Relaxed point defects in SrSiO3 (P21/c)

Each is one defect in a periodic cell, named by the atoms that it adds and removes. Nearby atoms may have rearranged, and its site needn't be the most stable one. Unless it was free, the lattice is the bulk crystal's, which may come from another functional.

One interstitial N atom (NO48Si16Sr16, charge -3), loosely relaxed in r2SCAN:
81
Lattice="7.4762 -6.0792 0.011 7.4762 6.0792 0.011 1.3358 0 12.0194" pbc="T T T"
O 9.38 -3.433 0.433
O 9.658 2.713 0.495
O 10.124 -0.849 0.635
O 2.317 -0.675 0.55
Si 5.938 -2.63 0.934
O 6.588 -1.13 1.092
Si 5.705 3.502 1.164
Si 10.022 -2.256 1.384
Sr 8.313 0.657 1.441
Si 10.029 4.053 1.418
O 6.332 4.959 1.447
Sr 8.102 -5.374 1.66
O 11.608 -2.69 1.785
Sr 4.538 0.385 1.845
Sr 11.972 0.541 1.857
O 6.446 2.272 1.875
O 4.091 -2.087 1.956
O 6.101 -3.609 2.26
O 9.262 -2.145 2.793
O 9.127 4.042 2.756
O 2.555 1.021 3.233
O 10.054 1.017 3.228
Sr 7.235 -2.475 4.139
O 7.652 0.528 4.119
Sr 7.281 3.607 4.131
O 7.623 -5.525 4.193
O 5.387 -0.691 4.315
Sr 3.597 -2.502 4.377
O 12.848 -0.728 4.394
Sr 11.025 -2.509 4.505
Si 1.755 0.87 4.603
Si 9.229 0.88 4.583
Si 6.17 0.549 4.934
O 5.468 1.988 4.851
Si 13.613 0.527 5.029
O 12.886 1.945 5.023
O 2.279 -0.446 5.448
O 9.2 2.22 5.438
O 9.227 -3.89 5.503
O 9.75 -0.407 5.479
O 6.622 0.383 6.519
O 7.137 -2.25 6.594
O 14.106 0.341 6.601
O 7.218 3.821 6.639
Si 2.784 -0.578 7.033
O 3.463 -2.022 7.119
Si 10.178 -0.566 7.087
O 10.912 -1.991 7.155
Si 7.107 -0.906 7.441
Si 7.207 5.171 7.492
O 3.602 0.672 7.576
Sr 5.364 2.449 7.602
Sr 5.345 -3.651 7.662
O 10.958 0.678 7.705
O 8.692 -0.545 7.874
O 8.796 5.548 7.886
Sr 9.181 -3.683 8.049
Sr 9.134 2.465 7.962
O 6.249 -0.998 8.775
O 13.908 -1.024 8.877
O 7.127 -4.032 9.295
O 7.248 1.88 9.315
O 4.895 2.799 9.964
O 12.172 2.288 10.101
O 9.732 -2.205 10.181
Sr 11.813 -0.713 10.173
Sr 4.299 -0.422 10.194
O 9.971 3.715 10.185
O 9.927 -4.904 10.32
Sr 7.966 -0.49 10.501
Si 6.264 2.225 10.557
Sr 8.117 5.538 10.602
Si 6.459 -3.943 10.777
O 9.912 1.059 10.86
Si 10.731 2.461 10.876
Si 9.647 -3.518 11.122
O 13.578 0.678 11.461
O 6.097 0.887 11.464
O 6.943 3.4 11.546
O 6.149 -2.5 11.63
N 8.125 -3.737 11.835

One interstitial N atom (NO48Si16Sr16, charge -1), loosely relaxed in r2SCAN:
81
Lattice="7.4762 -6.0792 0.011 7.4762 6.0792 0.011 1.3358 0 12.0194" pbc="T T T"
O 9.5 -3.405 0.521
O 9.624 2.654 0.522
O 2.731 -0.786 0.577
O 10.235 -0.834 0.622
O 7.32 4.53 0.663
Si 5.707 -2.498 1.138
O 6.406 -1.056 1.211
Si 5.767 3.51 1.175
Si 10.091 3.95 1.44
Sr 8.255 -5.526 1.532
Si 10.133 -2.196 1.462
Sr 8.317 0.555 1.546
O 6.48 -3.712 1.834
O 6.449 2.166 1.757
N 6.334 4.973 1.801
O 11.647 -2.731 1.914
O 4.205 -2.519 1.894
Sr 4.517 0.568 1.928
Sr 12 0.632 1.966
O 9.279 -1.978 2.801
O 9.314 4.094 2.823
O 2.525 1.058 3.252
O 10.023 1.065 3.283
Sr 7.241 3.659 4.031
Sr 7.293 -2.479 4.12
O 7.61 -5.527 4.214
O 7.634 0.52 4.185
O 5.368 -0.707 4.279
O 12.771 -0.676 4.408
Sr 3.534 -2.439 4.524
Sr 11.016 -2.441 4.521
Si 1.72 0.915 4.615
Si 9.204 0.913 4.639
O 5.415 1.974 4.838
Si 6.127 0.54 4.936
O 12.899 2.006 4.884
Si 13.588 0.559 4.994
O 9.178 -3.821 5.49
O 2.271 -0.353 5.52
O 9.732 -0.365 5.55
O 9.169 2.251 5.501
O 7.105 -2.237 6.614
O 6.49 0.371 6.554
O 13.997 0.409 6.602
O 7.072 3.855 6.563
Si 2.655 -0.533 7.123
O 3.376 -1.963 7.214
Si 10.116 -0.52 7.158
O 10.819 -1.957 7.278
Si 7.038 -0.891 7.467
Si 14.515 -0.901 7.46
Sr 5.24 2.472 7.535
Sr 12.717 2.459 7.583
O 3.411 0.711 7.787
O 10.884 0.725 7.806
O 8.608 -0.492 7.927
O 8.629 5.516 7.906
Sr 8.985 -3.597 7.967
Sr 8.974 2.495 7.95
O 6.21 -1.055 8.82
O 13.685 -1.078 8.809
O 7.014 -4.101 9.261
O 6.976 2.056 9.282
Sr 4.227 -0.531 10.138
Sr 11.737 -0.58 10.172
O 12.1 2.36 10.195
O 4.555 2.556 10.16
O 9.89 3.675 10.175
O 9.761 -2.305 10.269
Sr 8.024 5.393 10.492
Si 6.217 -4.003 10.636
Sr 7.944 -0.584 10.56
Si 6.132 2.18 10.635
O 9.833 -4.995 10.753
Si 10.517 -3.556 10.926
O 9.85 1.026 10.869
Si 10.587 2.453 10.937
O 6.07 0.803 11.44
O 6.696 -2.706 11.541
O 13.712 0.736 11.512
O 6.609 3.436 11.581

One interstitial N atom (NO48Si16Sr16, charge +1, atomic moments summing to 1.5 μB), loosely relaxed in r2SCAN:
81
Lattice="7.4762 -6.0792 0.011 7.4762 6.0792 0.011 1.3358 0 12.0194" pbc="T T T"
O 2.354 -0.774 0.424
O 9.561 -3.385 0.496
O 9.571 2.68 0.545
O 10.187 -0.785 0.596
Si 5.687 -2.393 1.124
O 6.448 -0.981 1.221
Si 5.733 3.648 1.164
O 6.404 5.088 1.322
Si 10.111 -2.134 1.441
Si 10.009 4.043 1.386
Sr 8.339 0.621 1.536
Sr 8.256 -5.392 1.558
O 4.154 -2.249 1.805
O 6.508 2.386 1.768
O 6.376 -3.642 1.862
O 11.687 -2.548 1.883
Sr 12.031 0.601 1.947
Sr 4.672 0.631 2.327
O 9.285 -1.998 2.796
O 9.259 4.16 2.79
O 2.536 1.085 3.255
O 10.072 1.101 3.271
Sr 7.295 -2.521 4.133
Sr 7.314 3.623 4.122
O 7.614 -5.527 4.184
O 7.682 0.526 4.175
O 5.432 -0.745 4.34
O 12.84 -0.729 4.286
Sr 3.55 -2.463 4.449
Sr 11.013 -2.43 4.545
Si 1.719 0.903 4.614
Si 9.256 0.922 4.629
O 5.441 1.912 4.755
O 12.877 1.951 4.874
Si 6.206 0.511 4.973
Si 13.584 0.512 4.966
O 9.175 -3.847 5.503
O 2.261 -0.402 5.477
O 9.788 -0.346 5.54
O 9.202 2.271 5.479
O 7.085 -2.239 6.603
O 13.942 0.315 6.58
O 6.572 0.4 6.576
O 7.106 3.799 6.61
Si 2.631 -0.519 7.083
Si 10.16 -0.545 7.147
O 10.869 -1.983 7.22
O 3.362 -1.934 7.298
Si 7.065 -0.905 7.472
Si 14.523 -0.939 7.484
Sr 5.236 2.427 7.494
Sr 12.721 2.436 7.513
O 3.41 0.731 7.712
O 10.909 0.693 7.833
O 8.654 -0.567 7.916
Sr 9.004 2.478 7.936
O 8.62 5.58 7.89
Sr 8.976 -3.6 7.961
O 6.239 -1.018 8.83
O 13.751 -1.151 8.871
O 6.959 -4.092 9.258
O 7.034 1.946 9.29
Sr 4.036 -0.705 9.863
Sr 11.76 -0.484 10.135
O 9.878 -2.268 10.217
O 4.644 2.568 10.167
O 12.046 2.581 10.195
O 9.701 3.68 10.249
Sr 8.1 -0.667 10.471
Si 6.228 2.439 10.536
Si 6.154 -3.897 10.624
Sr 15.483 -0.48 10.56
O 9.872 -4.935 10.665
Si 10.579 -3.528 10.898
O 9.87 1.046 10.853
Si 10.53 2.505 10.957
O 6.76 -2.659 11.525
O 5.855 -0.043 11.496
O 13.574 0.832 11.491
O 6.743 3.593 11.53
N 6.243 1.105 11.733

One interstitial N atom (NO48Si16Sr16, charge +3), loosely relaxed in r2SCAN:
81
Lattice="7.4762 -6.0792 0.011 7.4762 6.0792 0.011 1.3358 0 12.0194" pbc="T T T"
O 2.717 -0.934 0.206
N 3.666 0.012 0.416
O 9.681 -3.397 0.499
O 9.516 2.721 0.519
O 10.191 -0.766 0.585
Si 5.823 3.684 1.047
Si 5.696 -2.384 1.105
O 6.283 -0.886 1.17
O 6.511 5.135 1.174
Si 10.189 -2.12 1.427
Sr 8.345 0.566 1.519
Si 10.093 3.88 1.467
Sr 8.281 -5.295 1.637
O 6.606 2.452 1.708
O 6.478 -3.59 1.811
O 11.796 -2.455 1.84
O 4.176 -2.42 1.866
Sr 12.075 0.563 1.972
Sr 4.838 0.873 2.488
O 9.265 4.365 2.698
O 9.356 -2.012 2.787
O 10.093 1.194 3.23
O 2.572 1.076 3.285
O 7.752 0.482 4.148
Sr 7.358 3.626 4.119
Sr 7.363 -2.568 4.17
O 7.618 -5.448 4.262
O 5.504 -0.784 4.349
O 12.907 -0.741 4.285
Sr 3.613 -2.451 4.512
Sr 11.042 -2.382 4.552
Si 1.754 0.904 4.649
Si 9.307 0.95 4.603
O 5.523 1.862 4.76
Si 6.303 0.455 4.977
Si 13.592 0.484 5.05
O 12.888 1.924 4.991
O 9.196 2.303 5.446
O 2.17 -0.48 5.464
O 9.875 -0.294 5.53
O 9.295 -3.868 5.562
O 7.182 -2.291 6.614
O 6.646 0.35 6.574
O 7.012 3.663 6.644
O 13.863 0.164 6.695
Si 2.53 -0.598 7.058
Si 10.223 -0.533 7.142
O 10.93 -1.971 7.222
O 3.34 -1.971 7.28
Sr 5.117 2.231 7.33
Si 7.152 -0.949 7.464
Sr 12.755 2.425 7.525
Si 7.016 4.974 7.518
O 3.285 0.669 7.679
O 8.717 -0.56 7.921
O 10.959 0.697 7.854
Sr 8.989 2.37 7.914
O 8.554 5.428 7.927
Sr 8.998 -3.541 8.02
O 6.291 -1.091 8.8
O 13.828 -1.494 9.054
O 6.927 1.937 9.223
O 6.955 -4.173 9.305
Sr 4.064 -0.752 9.578
Si 6.248 3.123 10
O 12.1 -3.156 10.089
Sr 11.618 -0.413 10.163
O 12.007 2.583 10.174
O 9.691 3.777 10.26
O 9.729 -2.229 10.362
Sr 7.925 -0.487 10.531
Si 6.108 -3.889 10.638
Sr 15.567 -0.296 10.626
O 10.079 -4.923 10.665
O 9.799 1.112 10.833
Si 10.638 -3.434 10.9
Si 10.481 2.557 10.917
O 5.404 0.513 11.403
O 6.817 3.557 11.441
O 6.651 -2.599 11.521
O 13.532 0.863 11.534

One interstitial N atom (NO48Si16Sr16, charge -2, atomic moments summing to 0.8 μB), loosely relaxed in r2SCAN:
81
Lattice="7.4762 -6.0792 0.011 7.4762 6.0792 0.011 1.3358 0 12.0194" pbc="T T T"
O 9.359 -3.414 0.506
O 9.684 2.678 0.496
O 10.165 -0.847 0.617
O 2.515 -0.714 0.602
Si 5.784 -2.532 0.973
O 6.492 -1.064 1.144
Si 5.724 3.499 1.151
Si 10.056 -2.225 1.416
Si 10.134 3.98 1.416
O 6.383 4.943 1.425
Sr 8.323 0.622 1.46
Sr 8.217 -5.507 1.65
O 11.634 -2.69 1.797
O 6.479 2.269 1.844
O 4.234 -2.294 1.911
Sr 4.56 0.453 1.878
Sr 12.01 0.52 1.928
O 6.28 -3.712 2.066
O 9.303 -2.064 2.818
O 9.269 4.039 2.772
O 2.57 1.032 3.246
O 10.061 1.028 3.231
Sr 7.257 -2.482 4.098
O 7.66 0.515 4.117
Sr 7.315 3.592 4.097
O 7.65 -5.553 4.176
O 5.387 -0.701 4.287
O 12.865 -0.729 4.347
Sr 3.595 -2.486 4.458
Sr 11.044 -2.491 4.53
Si 1.765 0.882 4.614
Si 9.234 0.88 4.582
O 5.471 1.98 4.811
Si 6.17 0.541 4.915
O 12.908 1.947 4.926
Si 13.63 0.523 4.985
O 9.193 2.224 5.438
O 9.213 -3.867 5.496
O 2.293 -0.416 5.481
O 9.759 -0.399 5.486
O 6.592 0.38 6.509
O 7.12 -2.254 6.575
O 14.085 0.357 6.572
O 7.18 3.824 6.602
O 3.442 -2.011 7.145
Si 2.751 -0.569 7.077
Si 10.164 -0.558 7.096
O 10.896 -1.984 7.179
Si 7.086 -0.908 7.424
Si 14.636 -0.91 7.469
Sr 5.336 2.444 7.601
Sr 12.8 2.423 7.646
O 3.536 0.681 7.674
O 10.937 0.689 7.72
O 8.669 -0.549 7.872
Sr 9.094 2.461 7.943
O 8.744 5.53 7.898
Sr 9.134 -3.647 8.011
O 6.23 -1.009 8.76
O 13.837 -1.021 8.834
O 7.112 -4.005 9.307
O 7.205 1.906 9.307
O 4.831 2.772 9.985
O 12.144 2.21 10.102
O 9.728 -2.238 10.174
Sr 11.792 -0.703 10.163
Sr 4.306 -0.429 10.209
O 9.977 3.705 10.208
Sr 7.931 -0.471 10.497
Sr 8.063 5.448 10.541
O 9.853 -4.99 10.577
Si 6.224 2.226 10.558
Si 6.359 -3.906 10.741
O 9.881 1.041 10.873
Si 10.704 2.434 10.886
Si 9.708 -3.499 11.168
O 6.097 -2.416 11.533
O 13.675 0.744 11.528
O 6.086 0.895 11.472
O 6.901 3.412 11.536
N 8.08 -3.462 11.773

One interstitial N atom (NO48Si16Sr16, charge +2, atomic moments summing to 0.8 μB), loosely relaxed in r2SCAN:
81
Lattice="7.4762 -6.0792 0.011 7.4762 6.0792 0.011 1.3358 0 12.0194" pbc="T T T"
O 2.52 -0.937 0.22
O 9.572 -3.286 0.478
N 3.481 0.242 0.465
O 9.515 2.684 0.531
O 10.215 -0.705 0.605
Si 5.721 -2.387 1.089
Si 5.803 3.674 1.057
O 6.367 -0.917 1.173
O 6.499 5.12 1.196
Si 10.17 -2.074 1.423
Si 10.086 3.941 1.396
Sr 8.357 0.598 1.527
Sr 8.379 -5.324 1.581
O 6.581 2.444 1.729
O 6.476 -3.609 1.816
O 11.764 -2.475 1.82
O 4.185 -2.379 1.805
Sr 12.102 0.592 1.964
Sr 4.832 0.798 2.435
O 9.305 4.297 2.72
O 9.359 -1.972 2.798
O 2.576 1.09 3.319
O 10.12 1.174 3.254
Sr 7.363 -2.597 4.145
O 7.755 0.501 4.149
Sr 7.374 3.612 4.102
O 7.632 -5.511 4.288
O 5.519 -0.807 4.331
O 12.904 -0.777 4.302
Sr 3.601 -2.476 4.461
Sr 11.036 -2.425 4.542
Si 9.318 0.938 4.615
Si 1.759 0.882 4.676
O 5.511 1.847 4.747
Si 6.297 0.445 4.959
O 12.903 1.894 4.981
Si 13.598 0.449 5.058
O 2.221 -0.488 5.488
O 9.871 -0.323 5.525
O 9.216 2.282 5.472
O 9.277 -3.889 5.59
O 7.194 -2.297 6.595
O 6.63 0.335 6.558
O 7.034 3.652 6.649
O 13.857 0.145 6.706
Si 2.567 -0.617 7.09
Si 10.219 -0.549 7.137
O 10.922 -1.989 7.219
O 3.35 -1.999 7.307
Sr 5.122 2.226 7.322
Si 7.15 -0.958 7.452
Sr 12.752 2.441 7.525
Si 7.032 4.964 7.524
O 3.316 0.652 7.712
O 10.97 0.68 7.839
O 8.708 -0.539 7.899
O 8.568 5.431 7.928
Sr 9 -3.558 8.05
Sr 9.005 2.359 7.952
O 6.285 -1.112 8.779
O 13.844 -1.5 9.057
O 6.896 1.933 9.223
O 6.943 -4.198 9.278
Sr 4.11 -0.701 9.693
Si 6.228 3.12 10.013
O 12.079 -3.101 10.099
Sr 11.618 -0.382 10.161
O 12.024 2.579 10.191
O 9.702 3.768 10.244
O 9.719 -2.144 10.301
O 10.009 -4.831 10.61
Si 6.131 -3.9 10.63
Sr 7.841 -0.418 10.558
Sr 15.591 -0.322 10.64
O 9.789 1.124 10.801
Si 10.591 -3.36 10.877
Si 10.492 2.559 10.928
O 5.492 0.473 11.438
O 6.826 3.546 11.444
O 6.72 -2.626 11.498
O 13.565 0.85 11.525

One interstitial N atom (NO96Si32Sr32, atomic moments summing to 0.7 μB), relaxed in r2SCAN:
161
Lattice="6.1404 0 -12.0083 7.4762 -12.1585 0.011 -7.4762 -12.1585 -0.011" pbc="T T T"
O 0.719 -15.539 -11.515
O 8.281 -15.521 -11.533
O 0.819 -9.495 -11.498
O 8.301 -9.466 -11.534
O 8.851 -19.029 -11.449
O 6.115 -13.486 -11.403
O 1.424 -12.95 -11.41
O 8.931 -12.901 -11.404
O 8.84 -6.854 -11.447
Si 4.426 -20.748 -10.913
Si 4.29 -14.82 -10.86
Si 4.413 -8.561 -10.903
Si 4.402 -2.51 -10.909
O 5.147 -19.319 -10.802
O 5.113 -7.123 -10.814
O 5.118 -1.076 -10.809
Si 1.279 -14.305 -10.577
Si 8.8 -14.266 -10.587
Si 1.326 -8.208 -10.592
Si 8.806 -8.205 -10.598
Sr 7.007 -17.632 -10.507
N 5.08 -13.29 -10.535
Sr -0.489 -11.567 -10.509
Sr 7.041 -11.445 -10.501
Sr 6.98 -5.474 -10.505
O 5.169 -21.993 -10.241
O 5.108 -16.027 -10.233
O 5.182 -9.781 -10.216
O 5.168 -3.747 -10.241
Sr 3.238 -17.771 -10.063
O 2.813 -14.812 -10.103
O 10.378 -14.682 -10.131
Sr 10.745 -11.61 -10.079
O 2.908 -8.573 -10.136
O 10.391 -8.558 -10.143
Sr 3.26 -5.507 -10.085
Sr 3.239 -11.499 -10.041
O 7.99 -14.156 -9.217
O 0.457 -14.12 -9.227
O 0.502 -8.053 -9.237
O 7.977 -8.083 -9.243
O 1.244 -17.198 -8.788
O 8.738 -17.187 -8.772
O 1.243 -11.065 -8.783
O 8.763 -11.084 -8.747
Sr 5.979 -20.72 -7.923
O 6.335 -17.705 -7.867
Sr -1.524 -14.658 -7.941
Sr 5.987 -14.638 -7.903
O -1.149 -11.604 -7.888
O 6.342 -11.626 -7.865
Sr 5.986 -8.562 -7.908
O 6.323 -5.559 -7.872
O 4.068 -18.947 -7.763
O 4.057 -12.876 -7.751
O 4.066 -6.801 -7.76
O 4.068 -0.705 -7.782
Sr 2.244 -20.694 -7.512
Sr 2.231 -14.614 -7.502
Sr 9.722 -14.599 -7.503
Sr 2.241 -8.512 -7.503
Si 0.425 -17.346 -7.43
Si 7.913 -17.334 -7.417
Si 7.919 -11.253 -7.405
Si 0.426 -11.239 -7.426
O 4.113 -22.343 -7.217
O 4.122 -16.267 -7.198
O 4.119 -10.199 -7.227
O 4.106 -4.125 -7.208
Si 4.831 -17.704 -7.1
Si -2.654 -11.62 -7.127
Si 4.833 -11.634 -7.106
Si 4.823 -5.556 -7.099
O 0.377 -16.001 -6.576
O 7.866 -15.988 -6.56
O 0.385 -9.9 -6.56
O 0.958 -18.617 -6.516
O 0.966 -12.515 -6.532
O 8.446 -12.524 -6.492
O 7.863 -9.908 -6.547
O 0.965 -6.445 -6.511
O 5.2 -17.881 -5.488
O -1.718 -14.424 -5.473
O -2.285 -11.798 -5.518
O 5.201 -11.796 -5.492
O 5.204 -5.718 -5.488
O 5.778 -14.412 -5.434
O -1.708 -8.343 -5.449
O 5.771 -8.334 -5.429
Si 1.343 -18.781 -4.907
Si 1.342 -12.701 -4.924
Si 8.815 -12.699 -4.88
Si 1.337 -6.619 -4.901
O 2.059 -20.215 -4.802
O 2.053 -14.137 -4.845
O 2.057 -8.051 -4.804
O 2.048 -1.977 -4.796
Si -1.761 -13.078 -4.621
Si 5.728 -13.067 -4.576
Si -1.751 -6.998 -4.59
Si 5.733 -6.989 -4.572
Sr 3.924 -15.798 -4.489
Sr -3.544 -9.735 -4.485
Sr 3.927 -9.731 -4.5
Sr 3.918 -3.642 -4.49
O 2.098 -23.617 -4.223
O 2.101 -17.536 -4.248
O -0.174 -12.716 -4.175
O 2.093 -11.462 -4.247
O 2.093 -5.376 -4.236
O -0.159 -18.788 -4.132
Sr 0.195 -15.759 -4.099
O 7.307 -12.702 -4.12
Sr 0.2 -9.67 -4.09
Sr 7.678 -9.673 -4.076
O -0.169 -6.635 -4.137
Sr 0.189 -3.597 -4.093
O -2.584 -13.227 -3.264
O 4.902 -13.219 -3.222
O -2.573 -7.159 -3.233
O 4.918 -7.127 -3.211
O 5.689 -16.277 -2.771
O -1.803 -16.224 -2.762
O -1.774 -10.208 -2.767
O 5.693 -10.174 -2.782
Sr 2.918 -18.776 -1.916
O 3.289 -15.776 -1.882
O -4.22 -15.744 -1.866
O 1.062 -14.508 -1.884
Sr -4.536 -12.719 -1.9
Sr 2.932 -12.705 -1.887
O 3.299 -9.634 -1.892
Sr 2.917 -6.611 -1.924
O 1.055 -20.595 -1.769
O -4.177 -9.765 -1.849
O 1.029 -8.385 -1.789
O 1.004 -2.32 -1.787
Sr -0.755 -12.757 -1.637
Sr -0.805 -18.839 -1.5
Sr 6.654 -12.764 -1.5
Sr -0.818 -6.685 -1.518
Si -2.639 -16.102 -1.413
Si 4.864 -16.122 -1.415
Si -2.581 -10.071 -1.398
Si 4.873 -10.016 -1.426
O 1.084 -11.061 -1.264
O 1.055 -23.272 -1.172
O 1.054 -17.161 -1.204
O 1.034 -5.006 -1.226
Si 1.789 -21.845 -1.089
Si 1.776 -15.726 -1.131
Si 1.792 -9.631 -1.139
Si 1.738 -3.569 -1.112
O -2.67 -17.447 -0.556
O 4.819 -11.355 -0.563
O -2.657 -5.304 -0.561
O -2.155 -14.822 -0.471
O 5.382 -14.845 -0.505
O -2.567 -11.408 -0.522
O -2.092 -8.77 -0.503
O 5.401 -8.75 -0.507

One interstitial Ni atom (NiO48Si16Sr16, charge +2, atomic moments summing to 1.9 μB), loosely relaxed in r2SCAN:
81
Lattice="7.4762 -6.0792 0.011 7.4762 6.0792 0.011 1.3358 0 12.0194" pbc="T T T"
O 9.854 -0.921 0.507
O 9.623 2.7 0.463
O 9.801 -3.496 0.571
O 2.854 -0.809 0.62
Ni 8.077 -2.207 0.713
Si 5.631 -2.466 0.958
O 6.46 -1.049 1.041
Si 5.808 3.69 1.067
O 6.556 5.097 1.131
O 6.718 -3.574 1.436
Si 10.178 3.905 1.433
Si 10.266 -2.138 1.467
Sr 0.976 0.494 1.52
Sr 8.344 0.822 1.518
O 6.474 2.414 1.748
O 4.282 -2.637 1.883
O 11.814 -2.211 1.928
Sr 4.616 0.622 1.915
Sr 12.197 0.632 2.052
O 9.245 -2.115 2.702
O 9.348 4.029 2.783
O 10.116 0.914 3.217
O 2.67 1.072 3.238
O 7.727 -5.541 4.1
O 5.455 -0.699 4.138
O 7.687 0.596 4.098
Sr 7.36 3.562 4.137
Sr 7.339 -2.49 4.185
O 12.955 -0.749 4.24
Sr 3.614 -2.396 4.543
Sr 11.088 -2.413 4.555
Si 1.819 0.926 4.577
Si 9.281 0.875 4.579
O 12.965 1.929 4.626
O 5.448 1.967 4.777
Si 6.178 0.54 4.856
Si 13.697 0.517 4.876
O 9.212 -3.8 5.432
O 9.282 2.23 5.42
O 9.726 -0.418 5.516
O 2.333 -0.335 5.506
O 6.533 0.32 6.46
O 14.029 0.399 6.494
O 7.023 -2.319 6.574
O 7.099 3.837 6.574
Si 10.083 -0.573 7.135
Si 2.67 -0.521 7.125
O 3.375 -1.961 7.217
O 10.809 -2 7.293
Si 6.999 -0.952 7.4
Si 14.522 -0.886 7.429
Sr 5.248 2.408 7.491
Sr 12.671 2.381 7.536
O 3.411 0.719 7.81
O 10.824 0.679 7.8
Sr 8.909 -3.647 7.869
O 8.579 -0.623 7.887
Sr 8.969 2.525 7.891
O 8.626 5.564 7.873
O 6.164 -1.055 8.746
O 13.679 -1 8.775
O 6.991 2.02 9.245
O 6.973 -4.157 9.281
Sr 4.249 -0.636 10.098
Sr 11.671 -0.545 10.058
O 11.993 2.438 10.071
O 4.574 2.662 10.095
O 9.765 3.77 10.255
Sr 7.871 -0.438 10.391
Sr 15.428 -0.507 10.491
Si 6.081 -3.957 10.585
Si 6.152 2.229 10.581
O 9.668 -2.381 10.696
O 2.492 1.007 10.849
O 9.791 1.083 10.839
Si 10.516 2.511 10.885
Si 10.655 -3.646 10.963
O 6.509 -2.58 11.414
O 6.05 0.89 11.442
O 6.656 3.499 11.514
O 13.508 0.838 11.55

One interstitial Ni atom (NiO48Si16Sr16, charge +4, atomic moments summing to 1.8 μB), loosely relaxed in r2SCAN:
81
Lattice="7.4762 -6.0792 0.011 7.4762 6.0792 0.011 1.3358 0 12.0194" pbc="T T T"
O 9.636 -1.036 0.494
O 9.637 2.688 0.458
O 9.885 -3.569 0.595
O 2.926 -0.838 0.643
Ni 8.112 -2.187 0.779
Si 5.633 -2.442 0.884
O 6.466 -1.028 0.984
Si 5.78 3.743 1.097
O 6.551 5.134 1.148
O 6.834 -3.487 1.291
Si 10.219 3.869 1.439
Si 10.253 -2.198 1.473
Sr 8.29 0.895 1.546
Sr 1.028 0.433 1.552
O 6.406 2.459 1.79
O 4.34 -2.699 1.856
Sr 4.621 0.622 1.927
O 11.769 -2.081 1.95
Sr 12.231 0.665 2.14
O 9.09 -2.171 2.598
O 9.389 3.991 2.789
O 10.11 0.825 3.218
O 2.701 1.14 3.251
O 7.766 -5.536 4.102
O 5.467 -0.679 4.13
O 7.682 0.647 4.108
Sr 7.381 3.554 4.146
Sr 7.322 -2.468 4.256
O 12.995 -0.76 4.266
Sr 3.63 -2.364 4.559
Sr 11.12 -2.397 4.598
Si 9.284 0.859 4.59
Si 1.848 0.961 4.588
O 12.982 1.921 4.574
O 5.45 1.984 4.833
Si 13.733 0.525 4.863
Si 6.179 0.556 4.866
O 9.213 -3.763 5.44
O 9.323 2.22 5.428
O 9.686 -0.445 5.538
O 2.368 -0.294 5.521
O 6.557 0.296 6.463
O 14.063 0.443 6.487
O 6.978 -2.364 6.632
O 7.077 3.849 6.647
Si 2.697 -0.509 7.137
O 3.373 -1.96 7.225
Si 10.062 -0.6 7.152
O 10.82 -2.011 7.322
Si 6.995 -0.972 7.41
Si 14.572 -0.825 7.409
Sr 5.209 2.348 7.47
Sr 12.6 2.352 7.518
O 10.792 0.654 7.826
Sr 8.905 -3.671 7.852
O 8.57 -0.686 7.92
O 3.425 0.718 7.855
Sr 8.981 2.529 7.904
O 8.648 5.592 7.885
O 6.154 -1.028 8.764
O 13.702 -0.88 8.776
O 6.916 -4.264 9.299
O 6.939 2.134 9.257
Sr 11.59 -0.548 10.038
Sr 4.227 -0.678 10.12
O 11.949 2.388 10.054
O 4.514 2.738 10.113
O 9.737 3.749 10.266
Sr 7.849 -0.397 10.411
Sr 15.471 -0.522 10.569
Si 13.484 2.074 10.622
Si 6.093 2.29 10.605
O 9.563 -2.454 10.868
O 2.506 0.966 10.878
O 9.763 1.064 10.87
Si 10.488 2.492 10.896
Si 10.645 -3.688 11.017
O 6.475 -2.597 11.359
O 6.009 0.921 11.413
O 13.442 0.803 11.589
O 6.59 3.547 11.554

One interstitial Ni atom (NiO48Si16Sr16), loosely relaxed in r2SCAN:
81
Lattice="7.4762 -6.0792 0.011 7.4762 6.0792 0.011 1.3358 0 12.0194" pbc="T T T"
O 9.398 -3.385 0.488
O 9.666 2.636 0.533
O 2.587 -0.784 0.56
O 10.205 -0.833 0.565
O 6.387 4.997 1.048
Si 5.735 -2.447 1.097
Si 5.677 3.5 1.119
O 6.443 -1.016 1.161
Si 10.08 -2.191 1.4
Si 10.092 3.965 1.442
Sr 8.274 -5.435 1.538
Sr 8.296 0.565 1.527
Sr 11.77 0.892 1.643
O 6.517 2.278 1.733
O 6.463 -3.684 1.796
O 11.592 -2.819 1.755
O 4.223 -2.416 1.861
Sr 4.55 0.561 1.898
O 9.294 -1.988 2.775
Ni 13.394 -0.895 2.823
O 9.294 4.044 2.815
O 2.584 1.009 3.238
O 10.042 1.051 3.263
Sr 7.341 -2.54 4.123
O 7.67 -5.396 4.218
O 5.428 -0.766 4.238
O 7.679 0.526 4.192
Sr 7.435 3.375 4.257
Sr 11.088 -2.451 4.46
Sr 3.578 -2.446 4.53
O 12.979 -0.808 4.607
Si 1.806 0.921 4.622
Si 9.274 0.852 4.642
O 5.434 1.91 4.811
Si 6.154 0.48 4.925
O 12.893 1.948 4.925
Si 13.696 0.57 5.054
O 9.319 -3.809 5.48
O 2.277 -0.376 5.532
O 9.811 -0.432 5.518
O 9.27 2.173 5.538
O 6.502 0.331 6.536
O 7.145 -2.261 6.573
O 14.127 0.412 6.642
O 7.177 3.808 6.641
Si 10.161 -0.551 7.143
Si 2.684 -0.548 7.138
O 3.394 -1.982 7.227
O 10.87 -1.977 7.305
Si 7.07 -0.925 7.443
Si 14.589 -0.921 7.501
Sr 5.26 2.44 7.515
Sr 12.731 2.453 7.536
O 3.46 0.691 7.781
O 10.925 0.693 7.799
Sr 9.003 -3.617 7.934
O 8.641 -0.504 7.884
Sr 9.001 2.451 8.002
O 8.687 5.512 7.963
O 6.237 -1.096 8.79
O 13.734 -1.098 8.83
O 7.007 -4.035 9.198
O 6.961 1.921 9.249
Sr 4.226 -0.577 10.097
Sr 11.722 -0.623 10.07
O 12.073 2.579 10.136
O 9.746 -2.337 10.2
O 4.557 2.537 10.17
O 9.786 3.717 10.3
Si 6.174 -3.915 10.538
Sr 7.961 -0.576 10.504
Sr 7.974 5.431 10.538
Si 6.129 2.104 10.601
O 9.817 -5.021 10.743
O 9.903 1.048 10.821
Si 10.494 -3.575 10.884
Si 10.59 2.493 10.935
O 13.561 0.778 11.332
O 6.042 0.748 11.443
O 6.7 -2.691 11.518
O 6.714 3.347 11.5
